Relaxed structures from a DFT study of interstitial Ni in SiC (P63mc)

They can include metastable forms and reference structures, such as a clean host or a free molecule. Learned potentials proposed many of the starting structures, and made any amorphous part.

A periodic cell (C200NiSi200), relaxed in HSE06:
401
Lattice="15.3638 0 0 -7.6819 13.3055 0 0 0 20.1123" pbc="T T T"
Si 6.156 -0.001 0.002
Si 9.218 0 -0.001
Si 12.28 -0.001 0.002
Si 7.683 2.662 -0.002
Si 10.753 2.662 -0.002
Si -3.074 5.323 -0.002
Si -0.004 5.332 0.002
Si 3.077 5.332 0.002
Si 6.146 5.323 -0.002
Si 9.218 5.322 -0.002
Si -4.609 7.982 -0.002
Si -1.537 7.983 -0.001
Si 1.536 7.985 0
Si 4.609 7.983 -0.001
Si 7.681 7.982 -0.002
Si -3.067 10.636 0.002
Si 0.001 10.644 0
Si 3.071 10.644 0
Si 6.139 10.636 0.002
Ni 1.536 0.887 1.273
C 9.218 0 1.886
C 4.63 2.673 1.883
C 7.686 2.662 1.885
C 10.75 2.662 1.885
C 13.807 2.673 1.883
C 1.536 2.753 1.919
C -3.076 5.325 1.885
C -0.005 5.336 1.888
C 3.077 5.336 1.888
C 6.148 5.325 1.885
C 9.218 5.322 1.885
C -4.608 7.979 1.885
C -1.537 7.983 1.886
C 1.536 7.986 1.887
C 4.609 7.983 1.886
C 7.68 7.979 1.885
C -3.063 10.633 1.888
C 0.002 10.643 1.887
C 3.071 10.643 1.887
C 6.136 10.634 1.888
C 9.218 10.621 1.883
C -4.53 13.26 1.92
C -1.522 13.303 1.888
C 4.594 13.303 1.888
C 7.602 13.26 1.92
Si 6.156 1.772 2.515
Si 9.218 1.774 2.514
Si 12.28 1.772 2.515
Si -1.54 4.446 2.515
Si 4.612 4.446 2.515
Si 7.683 4.436 2.514
Si 10.753 4.436 2.514
Si 1.536 4.466 2.525
Si -3.073 7.097 2.514
Si -0.002 7.103 2.516
Si 3.075 7.103 2.516
Si 6.145 7.097 2.514
Si 9.218 7.095 2.514
Si -4.602 9.749 2.515
Si 7.674 9.749 2.515
Si -1.532 9.752 2.516
Si 1.536 9.758 2.516
Si 4.604 9.752 2.516
Si -3.047 12.403 2.525
Si 0.007 12.417 2.516
Si 3.066 12.417 2.516
Si 6.119 12.403 2.525
Si -0.056 1.807 2.562
Si 3.129 1.807 2.562
Si -6.146 12.354 2.562
C -0.005 1.777 4.431
C 3.077 1.777 4.431
C 6.146 1.774 4.409
C 9.218 1.774 4.407
C 12.29 1.774 4.409
C -1.537 4.437 4.409
C 1.536 4.449 4.416
C 4.609 4.437 4.409
C 7.682 4.435 4.407
C 10.754 4.435 4.407
C -3.073 7.097 4.407
C -0.001 7.099 4.409
C 3.073 7.099 4.409
C 6.145 7.097 4.407
C 9.218 7.096 4.407
C -4.608 9.757 4.409
C -1.534 9.755 4.409
C 1.536 9.758 4.408
C 4.607 9.755 4.409
C 7.681 9.757 4.409
C -6.146 12.413 4.431
C -3.061 12.412 4.416
C 0.003 12.418 4.409
C 3.07 12.418 4.409
C 6.133 12.412 4.416
Si 9.218 0 5.03
Si 1.536 2.672 5.032
Si 4.616 2.665 5.04
Si 7.683 2.662 5.029
Si 10.753 2.662 5.029
Si 13.82 2.665 5.04
Si -3.074 5.323 5.029
Si -0.001 5.327 5.033
Si 3.073 5.327 5.033
Si 6.146 5.323 5.029
Si 9.218 5.322 5.028
Si -4.609 7.982 5.029
Si -1.536 7.984 5.03
Si 1.536 7.985 5.029
Si 4.609 7.984 5.03
Si 7.681 7.982 5.029
Si -3.069 10.641 5.033
Si 0.001 10.644 5.029
Si 3.071 10.644 5.029
Si 6.141 10.641 5.033
Si 9.218 10.636 5.04
Si -4.6 13.3 5.032
Si -1.532 13.304 5.033
Si 4.604 13.304 5.033
Si 7.673 13.3 5.032
C 3.075 -0.001 6.917
C 6.147 0.001 6.918
C 9.218 0.001 6.916
C 12.289 0.001 6.918
C 15.361 -0.001 6.918
C 1.536 2.664 6.917
C 4.612 2.663 6.921
C 7.682 2.662 6.915
C 10.754 2.662 6.915
C 13.824 2.663 6.921
C -3.074 5.323 6.915
C -0.002 5.324 6.918
C 3.074 5.324 6.918
C 6.146 5.323 6.915
C 9.218 5.322 6.914
C -4.61 7.983 6.915
C -1.537 7.983 6.916
C 1.536 7.984 6.915
C 4.609 7.983 6.916
C 7.682 7.983 6.915
C -3.072 10.642 6.918
C 0 10.644 6.915
C 3.072 10.644 6.915
C 6.145 10.642 6.918
C 9.218 10.641 6.921
Si 1.536 0.887 7.542
Si 4.61 0.887 7.546
Si 7.683 0.888 7.545
Si 10.753 0.888 7.545
Si 13.826 0.887 7.546
Si -0.001 3.55 7.546
Si 3.073 3.55 7.546
Si 6.148 3.55 7.546
Si 9.218 3.549 7.543
Si 12.288 3.55 7.546
Si -1.538 6.21 7.545
Si 1.536 6.21 7.544
Si 4.61 6.21 7.545
Si 7.682 6.209 7.543
Si 10.754 6.209 7.543
Si -3.073 8.869 7.545
Si 0 8.87 7.543
Si 3.073 8.87 7.543
Si 6.145 8.869 7.545
Si 9.218 8.868 7.546
Si -4.608 11.53 7.546
Si -1.536 11.531 7.544
Si 1.536 11.532 7.543
Si 4.608 11.531 7.544
Si 7.681 11.53 7.546
C 1.536 0.887 9.434
C 4.61 0.887 9.436
C 7.682 0.888 9.436
C 10.754 0.888 9.436
C 13.826 0.887 9.436
C -0.001 3.549 9.436
C 3.073 3.549 9.436
C 6.147 3.549 9.436
C 9.218 3.549 9.435
C 12.289 3.549 9.436
C -1.538 6.21 9.436
C 1.536 6.21 9.435
C 4.61 6.21 9.436
C 7.682 6.209 9.435
C 10.754 6.209 9.435
C -3.073 8.869 9.436
C 0 8.87 9.435
C 3.073 8.87 9.435
C 6.146 8.869 9.436
C 9.218 8.869 9.436
C -4.609 11.531 9.436
C -1.536 11.531 9.435
C 1.536 11.532 9.435
C 4.609 11.531 9.435
C 7.681 11.531 9.436
Si 0 0 10.054
Si 3.073 0 10.054
Si 6.146 0 10.055
Si 9.218 0 10.056
Si 12.29 0 10.055
Si -1.538 2.662 10.055
Si 1.536 2.661 10.054
Si 4.61 2.662 10.055
Si 7.682 2.662 10.056
Si 10.754 2.662 10.056
Si -3.074 5.323 10.056
Si -0.001 5.323 10.055
Si 3.073 5.323 10.055
Si 6.146 5.323 10.056
Si 9.218 5.322 10.056
Si -4.609 7.983 10.056
Si -1.537 7.983 10.056
Si 1.536 7.984 10.055
Si 4.609 7.983 10.056
Si 7.682 7.983 10.056
Si -6.146 10.644 10.055
Si -3.073 10.644 10.055
Si 0 10.644 10.055
Si 3.072 10.644 10.055
Si 6.145 10.644 10.055
C -0.001 0 11.939
C 3.073 0 11.939
C 6.146 0 11.94
C 9.218 0 11.941
C 12.29 0 11.94
C -1.538 2.662 11.94
C 1.536 2.662 11.939
C 4.61 2.662 11.94
C 7.682 2.662 11.942
C 10.754 2.662 11.942
C -3.074 5.323 11.942
C -0.001 5.323 11.94
C 3.073 5.323 11.94
C 6.146 5.323 11.942
C 9.218 5.322 11.942
C -4.609 7.983 11.942
C -1.537 7.983 11.941
C 1.536 7.984 11.941
C 4.609 7.983 11.941
C 7.682 7.983 11.942
C -6.146 10.644 11.94
C -3.072 10.644 11.94
C 0 10.644 11.941
C 3.072 10.644 11.941
C 6.145 10.644 11.94
Si -0.001 1.775 12.566
Si 3.073 1.775 12.566
Si 6.146 1.774 12.568
Si 9.218 1.774 12.57
Si 12.29 1.774 12.568
Si -1.537 4.436 12.568
Si 1.536 4.437 12.566
Si 4.609 4.436 12.568
Si 7.682 4.435 12.57
Si 10.754 4.435 12.57
Si -3.073 7.097 12.57
Si 0 7.097 12.569
Si 3.072 7.097 12.569
Si 6.145 7.097 12.57
Si 9.218 7.096 12.57
Si -4.609 9.757 12.568
Si -1.536 9.757 12.569
Si 1.536 9.758 12.57
Si 4.608 9.757 12.569
Si 7.681 9.757 12.568
Si -6.146 12.418 12.566
Si -3.072 12.418 12.566
Si 0 12.418 12.569
Si 3.072 12.418 12.569
Si 6.144 12.418 12.566
C -0.001 1.775 14.456
C 3.073 1.775 14.456
C 6.146 1.774 14.459
C 9.218 1.774 14.462
C 12.29 1.774 14.459
C -1.537 4.436 14.459
C 1.536 4.439 14.455
C 4.609 4.436 14.459
C 7.682 4.435 14.462
C 10.754 4.435 14.462
C -3.073 7.097 14.462
C 0 7.098 14.46
C 3.072 7.098 14.46
C 6.145 7.097 14.462
C 9.218 7.096 14.462
C -4.608 9.757 14.459
C -1.535 9.757 14.46
C 1.536 9.758 14.461
C 4.608 9.757 14.46
C 7.681 9.757 14.459
C -6.146 12.418 14.456
C -3.07 12.417 14.455
C 0.001 12.418 14.46
C 3.071 12.418 14.46
C 6.142 12.417 14.455
Si 6.147 -0.001 15.079
Si 9.218 0 15.082
Si 12.289 -0.001 15.079
Si -1.537 2.662 15.077
Si 1.536 2.665 15.072
Si 4.61 2.662 15.077
Si 7.682 2.661 15.082
Si 10.754 2.661 15.082
Si -3.073 5.323 15.082
Si 0 5.324 15.079
Si 3.072 5.324 15.079
Si 6.145 5.323 15.082
Si 9.218 5.322 15.083
Si -4.609 7.983 15.082
Si -1.536 7.984 15.082
Si 1.536 7.984 15.082
Si 4.608 7.984 15.082
Si 7.681 7.983 15.082
Si -6.146 10.644 15.077
Si -3.071 10.644 15.079
Si 0 10.644 15.082
Si 3.072 10.644 15.082
Si 6.143 10.644 15.079
Si -4.606 13.304 15.072
Si 7.678 13.304 15.072
C 6.148 -0.001 16.964
C 9.218 -0.001 16.968
C 12.288 -0.001 16.964
C 1.536 2.667 16.953
C 4.611 2.663 16.961
C 7.682 2.661 16.968
C 10.754 2.661 16.968
C 13.825 2.663 16.962
C -3.073 5.323 16.968
C -0.001 5.325 16.964
C 3.073 5.325 16.964
C 6.145 5.323 16.968
C 9.218 5.322 16.969
C -4.609 7.983 16.968
C -1.536 7.984 16.968
C 1.536 7.984 16.969
C 4.608 7.984 16.968
C 7.681 7.983 16.968
C -3.071 10.643 16.964
C 0 10.644 16.969
C 3.072 10.644 16.969
C 6.143 10.643 16.964
C 9.218 10.642 16.961
C -4.604 13.303 16.953
C 7.677 13.303 16.953
Si 1.536 0.887 17.563
Si 4.613 0.889 17.585
Si 7.683 0.887 17.596
Si 10.753 0.887 17.596
Si 13.823 0.889 17.585
Si 6.146 3.549 17.596
Si 9.218 3.548 17.597
Si 12.29 3.549 17.596
Si -0.004 3.551 17.585
Si 3.076 3.551 17.585
Si -1.537 6.21 17.596
Si 1.536 6.21 17.596
Si 4.609 6.21 17.596
Si 7.682 6.209 17.597
Si 10.754 6.209 17.597
Si -3.072 8.87 17.596
Si 0 8.871 17.598
Si 3.072 8.871 17.598
Si 6.144 8.87 17.596
Si 9.218 8.869 17.596
Si -4.609 11.527 17.585
Si -1.536 11.531 17.596
Si 1.536 11.531 17.598
Si 4.608 11.531 17.596
Si 7.681 11.527 17.585
C 1.536 0.887 19.397
C 4.629 0.892 19.477
C 7.686 0.888 19.489
C 10.751 0.888 19.489
C 13.807 0.892 19.477
C 6.146 3.549 19.489
C 9.218 3.549 19.489
C 12.29 3.549 19.489
C -0.015 3.563 19.477
C 3.087 3.563 19.477
C -1.539 6.213 19.489
C 1.536 6.211 19.49
C 4.611 6.213 19.489
C 7.682 6.209 19.489
C 10.754 6.209 19.489
C -3.071 8.867 19.489
C 0 8.871 19.49
C 3.072 8.871 19.49
C 6.144 8.867 19.489
C 9.218 8.869 19.489
C -4.604 11.512 19.477
C -1.535 11.531 19.49
C 1.536 11.531 19.49
C 4.608 11.531 19.49
C 7.676 11.512 19.477
Si -1.538 2.662 20.109
Si 1.536 2.723 20.066
Si 4.61 2.662 20.109
Si -6.146 10.643 20.109
Si -4.556 13.275 20.065
Si 7.629 13.275 20.066

A periodic cell (C200NiSi200, charge +2, net moment 2 μB), relaxed in DD-r2SCAN (15.1% exact exchange):
401
Lattice="15.3472 0 0 -7.6736 13.2911 0 0 0 20.0951" pbc="T T T"
C -0.081 5.363 1.842
C 6.219 5.363 1.842
C -4.605 13.199 1.842
C 0.002 0 1.885
C 6.136 0 1.885
C 9.208 0 1.884
C 12.277 0 1.884
C -1.534 2.66 1.885
C 1.541 2.662 1.9
C 4.597 2.662 1.9
C 7.672 2.66 1.885
C 10.742 2.659 1.883
C 3.069 5.309 1.9
C 9.22 5.321 1.878
C 12.265 5.321 1.878
C -4.605 7.975 1.879
C -1.545 7.984 1.878
C 1.533 7.973 1.885
C 4.605 7.973 1.885
C 7.683 7.984 1.878
C -3.067 10.621 1.878
C -0.001 10.633 1.883
C 3.069 10.633 1.884
C 6.139 10.633 1.883
C 9.205 10.621 1.878
Si 3.069 1.589 2.434
Si 1.376 4.522 2.434
Si 4.762 4.522 2.434
Si -0.019 1.762 2.528
Si 6.156 1.762 2.528
Si 9.213 1.769 2.513
Si 12.272 1.769 2.513
Si -1.576 4.43 2.51
Si 7.714 4.43 2.51
Si 10.742 4.43 2.511
Si -3.076 7.092 2.511
Si -0.02 7.125 2.51
Si 3.069 7.11 2.528
Si 6.158 7.125 2.51
Si 9.213 7.092 2.511
Si -4.605 9.741 2.511
Si -1.535 9.747 2.511
Si 7.673 9.747 2.511
Si 1.535 9.754 2.513
Si 4.603 9.754 2.513
Si -6.161 12.37 2.51
Si -3.049 12.37 2.51
Si 0.006 12.403 2.513
Si 3.069 12.405 2.513
Si 6.132 12.403 2.513
Ni 3.069 3.545 3.313
C -0.016 1.764 4.411
C 3.069 1.769 4.401
C 6.153 1.764 4.411
C 9.211 1.772 4.403
C 12.274 1.772 4.403
C -1.536 4.43 4.399
C 1.531 4.432 4.401
C 4.607 4.432 4.401
C 7.674 4.43 4.399
C 10.742 4.43 4.401
C -3.071 7.089 4.401
C -0.001 7.09 4.399
C 3.069 7.106 4.411
C 6.138 7.09 4.399
C 9.208 7.089 4.401
C -4.605 9.747 4.401
C -1.535 9.747 4.401
C 7.673 9.747 4.401
C 1.534 9.75 4.403
C 4.604 9.75 4.403
C -6.14 12.405 4.399
C -3.07 12.405 4.399
C 0.002 12.403 4.403
C 3.069 12.405 4.403
C 6.136 12.403 4.403
Si 9.21 -0.001 5.029
Si 12.275 -0.001 5.029
Si 7.69 2.658 5.033
Si 10.742 2.659 5.028
Si 13.795 2.658 5.033
Si -0.025 5.331 5.033
Si 6.162 5.331 5.033
Si 9.214 5.321 5.029
Si 12.271 5.321 5.029
Si -4.605 7.975 5.027
Si -1.542 7.978 5.028
Si 1.526 7.99 5.033
Si 4.612 7.99 5.033
Si 7.68 7.978 5.028
Si -3.071 10.626 5.028
Si -0.001 10.633 5.028
Si 3.069 10.636 5.029
Si 6.138 10.633 5.028
Si 9.208 10.626 5.028
Si -4.605 13.264 5.033
Si -1.527 13.277 5.033
Si 7.665 13.277 5.033
Si 1.477 2.626 5.082
Si 4.661 2.626 5.082
Si 3.069 5.383 5.082
C 3.069 0.003 6.906
C 9.208 0 6.909
C 12.277 0 6.909
C 1.531 2.657 6.929
C 4.607 2.657 6.929
C 7.675 2.659 6.911
C 10.742 2.659 6.909
C 13.81 2.659 6.911
C -3.07 5.317 6.908
C 0.002 5.315 6.906
C 3.069 5.32 6.929
C 6.136 5.315 6.906
C 9.208 5.317 6.908
C -4.605 7.975 6.907
C -1.535 7.975 6.908
C 1.533 7.976 6.911
C 4.605 7.976 6.911
C 7.673 7.975 6.908
C -6.14 10.633 6.908
C -3.07 10.633 6.908
C 0 10.633 6.909
C 3.069 10.634 6.909
C 6.138 10.633 6.909
C -1.535 13.289 6.911
C 7.673 13.289 6.911
Si 7.676 0.884 7.543
Si 10.742 0.886 7.541
Si 13.809 0.884 7.543
Si 9.211 3.545 7.543
Si 12.273 3.545 7.543
Si -1.54 6.206 7.541
Si 7.678 6.206 7.541
Si 10.742 6.204 7.541
Si -3.071 8.86 7.541
Si -0.003 8.864 7.543
Si 3.069 8.865 7.543
Si 6.141 8.864 7.543
Si 9.209 8.86 7.541
Si -4.605 11.514 7.541
Si -1.534 11.516 7.543
Si 1.535 11.52 7.541
Si 4.603 11.52 7.541
Si 7.672 11.516 7.543
Si 1.53 0.875 7.552
Si 4.607 0.875 7.552
Si -0.012 3.547 7.552
Si 3.069 3.545 7.555
Si 6.15 3.547 7.552
Si 1.527 6.212 7.552
Si 4.611 6.212 7.552
C 1.534 0.885 9.432
C 4.603 0.885 9.432
C 7.673 0.887 9.428
C 10.742 0.886 9.428
C 13.812 0.887 9.428
C -0.002 3.546 9.432
C 3.069 3.545 9.432
C 6.14 3.546 9.432
C 9.208 3.545 9.428
C 12.277 3.545 9.428
C -1.535 6.203 9.426
C 1.533 6.203 9.432
C 4.605 6.203 9.432
C 7.672 6.203 9.426
C 10.742 6.203 9.427
C -3.07 8.861 9.427
C -0.001 8.861 9.428
C 3.069 8.861 9.428
C 6.139 8.861 9.428
C 9.208 8.861 9.427
C -4.605 11.52 9.426
C -1.535 11.519 9.428
C 1.534 11.519 9.428
C 4.604 11.519 9.428
C 7.673 11.519 9.428
Si -4.605 7.975 10.05
Si 9.209 0 10.051
Si 12.276 0 10.051
Si 1.532 2.658 10.055
Si 4.605 2.658 10.055
Si 7.676 2.658 10.053
Si 10.742 2.657 10.051
Si 13.809 2.658 10.053
Si -3.071 5.317 10.05
Si -0.003 5.318 10.055
Si 3.069 5.319 10.055
Si 6.141 5.318 10.055
Si 9.209 5.317 10.05
Si -1.536 7.976 10.05
Si 1.534 7.978 10.053
Si 4.604 7.978 10.053
Si 7.673 7.976 10.05
Si -6.14 10.633 10.05
Si -3.069 10.633 10.05
Si 0 10.634 10.051
Si 3.069 10.634 10.051
Si 6.137 10.634 10.051
Si -4.605 13.289 10.055
Si -1.533 13.289 10.053
Si 7.671 13.289 10.053
C -0.001 0 11.934
C 3.069 0 11.934
C 6.139 0 11.934
C 9.208 0 11.933
C 12.277 0 11.933
C -1.536 2.658 11.934
C 1.534 2.658 11.934
C 4.604 2.658 11.934
C 7.673 2.658 11.934
C 10.742 2.658 11.932
C -3.07 5.317 11.931
C -0.001 5.317 11.934
C 3.069 5.317 11.934
C 6.139 5.317 11.934
C 9.208 5.317 11.931
C -4.605 7.975 11.931
C -1.535 7.975 11.931
C 1.534 7.975 11.934
C 4.604 7.975 11.934
C 7.673 7.975 11.931
C -6.139 10.633 11.931
C -3.07 10.633 11.931
C 0 10.634 11.932
C 3.069 10.633 11.933
C 6.138 10.634 11.932
Si -0.002 1.772 12.562
Si 3.069 1.772 12.562
Si 6.14 1.772 12.562
Si 9.208 1.772 12.561
Si 12.276 1.772 12.561
Si -1.536 4.431 12.561
Si 1.534 4.431 12.562
Si 4.604 4.431 12.562
Si 7.674 4.431 12.561
Si 10.742 4.43 12.559
Si -3.07 7.089 12.559
Si -0.001 7.09 12.561
Si 3.069 7.09 12.561
Si 6.139 7.09 12.561
Si 9.208 7.089 12.559
Si -4.605 9.747 12.559
Si -1.535 9.747 12.559
Si 1.534 9.748 12.561
Si 4.603 9.748 12.561
Si 7.673 9.747 12.559
Si -6.14 12.405 12.561
Si -3.069 12.405 12.561
Si 0 12.405 12.561
Si 3.069 12.405 12.561
Si 6.137 12.405 12.561
C 10.742 4.43 14.447
C -3.07 7.089 14.448
C 9.208 7.089 14.448
C -4.605 9.747 14.448
C -1.534 9.748 14.448
C 7.672 9.748 14.448
C -0.001 1.772 14.451
C 3.069 1.773 14.452
C 6.139 1.772 14.451
C 9.208 1.772 14.451
C 12.277 1.772 14.451
C -1.535 4.43 14.45
C 1.534 4.431 14.451
C 4.604 4.431 14.451
C 7.673 4.43 14.45
C 0 7.089 14.45
C 3.069 7.089 14.451
C 6.138 7.089 14.45
C 1.534 9.747 14.451
C 4.603 9.747 14.451
C -6.14 12.406 14.45
C -3.07 12.406 14.451
C 0 12.405 14.451
C 3.069 12.405 14.451
C 6.138 12.405 14.451
Si -0.001 0 15.068
Si 3.069 0 15.067
Si 6.139 0 15.068
Si 9.208 0 15.07
Si 12.277 0 15.07
Si -1.536 2.658 15.068
Si 1.533 2.658 15.066
Si 4.604 2.658 15.066
Si 7.674 2.658 15.068
Si 10.742 2.659 15.069
Si -0.001 5.317 15.067
Si 3.069 5.318 15.066
Si 6.139 5.317 15.067
Si 9.209 5.316 15.065
Si 12.276 5.316 15.065
Si -4.605 7.975 15.065
Si -1.536 7.976 15.065
Si 1.534 7.976 15.068
Si 4.604 7.976 15.068
Si 7.673 7.976 15.065
Si -3.069 10.632 15.065
Si 0 10.633 15.069
Si 3.069 10.634 15.07
Si 6.138 10.633 15.069
Si 9.207 10.632 15.065
C 9.21 5.316 16.95
C 12.275 5.316 16.95
C -1.535 7.977 16.95
C 7.673 7.977 16.95
C -3.068 10.632 16.95
C 9.206 10.632 16.95
C -0.001 0 16.956
C 3.069 -0.001 16.957
C 6.139 0 16.956
C 9.208 0 16.956
C 12.277 0 16.956
C -1.535 2.658 16.956
C 1.534 2.658 16.956
C 4.604 2.658 16.956
C 7.673 2.658 16.956
C 10.742 2.658 16.955
C -0.001 5.317 16.956
C 3.069 5.317 16.956
C 6.139 5.317 16.956
C -4.605 7.975 16.951
C 1.534 7.975 16.956
C 4.603 7.975 16.956
C 0 10.633 16.955
C 3.069 10.633 16.956
C 6.138 10.633 16.955
Si 1.532 0.885 17.575
Si 4.606 0.885 17.575
Si 7.675 0.886 17.58
Si 10.742 0.886 17.581
Si 13.81 0.886 17.58
Si -0.003 3.544 17.574
Si 3.069 3.545 17.569
Si 6.14 3.544 17.575
Si 9.209 3.545 17.578
Si 12.276 3.545 17.578
Si -1.542 6.207 17.568
Si 1.534 6.205 17.574
Si 4.604 6.205 17.574
Si 7.68 6.207 17.568
Si 10.742 6.204 17.574
Si -3.071 8.861 17.574
Si -0.001 8.862 17.578
Si 3.069 8.863 17.58
Si 6.139 8.862 17.578
Si 9.208 8.861 17.574
Si -4.605 11.511 17.568
Si -1.535 11.518 17.578
Si 1.534 11.519 17.581
Si 4.603 11.519 17.581
Si 7.673 11.518 17.578
C 1.535 0.886 19.477
C 4.603 0.886 19.477
C 7.673 0.887 19.475
C 10.742 0.887 19.474
C 13.812 0.887 19.475
C -0.001 3.546 19.477
C 3.069 3.545 19.471
C 6.138 3.546 19.477
C 9.207 3.545 19.473
C 12.277 3.545 19.473
C -1.548 6.21 19.457
C 1.533 6.202 19.477
C 4.604 6.202 19.477
C 7.686 6.21 19.457
C 10.742 6.204 19.467
C -3.071 8.86 19.467
C -0.001 8.861 19.473
C 3.069 8.861 19.475
C 6.139 8.861 19.473
C 9.209 8.86 19.467
C -4.605 11.505 19.457
C -1.536 11.519 19.473
C 1.534 11.519 19.474
C 4.604 11.519 19.474
C 7.674 11.519 19.473
Si -0.023 5.33 20.049
Si 6.161 5.33 20.049
Si -4.605 13.265 20.049
Si 9.21 -0.001 20.092
Si 12.275 -0.001 20.092
Si 1.537 2.66 20.072
Si 4.6 2.66 20.072
Si 7.678 2.656 20.09
Si 10.742 2.657 20.091
Si 13.807 2.656 20.09
Si 3.069 5.313 20.071
Si 9.214 5.318 20.084
Si 12.271 5.318 20.084
Si -4.605 7.975 20.087
Si -1.539 7.98 20.084
Si 1.534 7.98 20.09
Si 4.604 7.98 20.09
Si 7.677 7.98 20.084
Si -3.068 10.627 20.084
Si 0.001 10.634 20.091
Si 3.069 10.635 20.092
Si 6.137 10.634 20.091
Si 9.206 10.627 20.084
Si -1.531 13.289 20.09
Si 7.668 13.289 20.09
